Relaxed structures: WSe2 on MoTe2

In the stack, the two sheets are strained by up to about 3% to share a cell.

The stack (Mo12Se26Te24W13), relaxed in r2SCAN+rVV10:
75
Lattice="12.0939 0 0 -6.047 10.4737 0 0 0 24.662" pbc="T T F"
Te 2.016 0 6.982
Te 8.063 0 6.982
Te -1.008 1.746 6.981
Te 5.039 1.746 6.982
Te 2.016 3.491 6.982
Te 8.063 3.491 6.982
Te -1.008 5.237 6.982
Te 5.039 5.237 6.982
Te -4.032 6.982 6.982
Te 2.016 6.983 6.982
Te -1.008 8.728 6.982
Te 5.039 8.728 6.982
Mo 0 -0.001 8.794
Mo 6.046 0 8.795
Mo 3.024 1.745 8.795
Mo 9.07 1.747 8.794
Mo 0.001 3.492 8.794
Mo 6.047 3.491 8.796
Mo -3.023 5.237 8.796
Mo 3.024 5.237 8.796
Mo 0.001 6.983 8.795
Mo 6.046 6.982 8.796
Mo -3.023 8.727 8.795
Mo 3.022 8.728 8.795
Te 8.06 0.003 10.61
Te -1.007 1.748 10.603
Te 5.04 1.744 10.612
Te 2.019 3.489 10.608
Te 8.064 3.495 10.611
Te -1.004 5.239 10.61
Te 5.039 5.236 10.614
Te 2.015 6.983 10.612
Te 8.062 6.982 10.612
Te -1.008 8.727 10.613
Te 5.034 8.728 10.608
Te -4.032 10.469 10.606
Se 2.171 0.711 14.35
Se 7.751 2.315 14.346
Se 4.495 3.127 14.343
Se 1.237 3.932 14.348
Se -2.019 4.734 14.346
Se 6.822 5.541 14.343
Se 3.567 6.346 14.343
Se 0.309 7.152 14.342
Se -2.945 7.96 14.343
Se 5.896 8.763 14.348
Se 2.638 9.566 14.346
Se -0.619 10.376 14.342
Se 11.008 1.511 14.353
W 0.31 0.17 15.997
W 9.147 0.974 15.996
W 5.891 1.781 15.994
W 2.636 2.59 15.996
W -0.621 3.392 15.997
W 8.217 4.197 15.995
W 4.961 5.004 15.994
W 1.705 5.81 15.994
W -1.551 6.616 15.994
W 7.289 7.421 15.995
W 4.032 8.226 15.995
W 0.775 9.032 15.994
W -2.479 9.838 15.995
Se 2.17 0.707 17.645
Se 11.009 1.512 17.646
Se 7.752 2.317 17.644
Se 4.496 3.124 17.644
Se 1.24 3.93 17.645
Se -2.015 4.736 17.644
Se 6.822 5.542 17.643
Se 3.566 6.347 17.644
Se 0.31 7.152 17.644
Se -2.946 7.958 17.644
Se 5.892 8.764 17.645
Se 2.636 9.569 17.644
Se -0.62 10.375 17.644
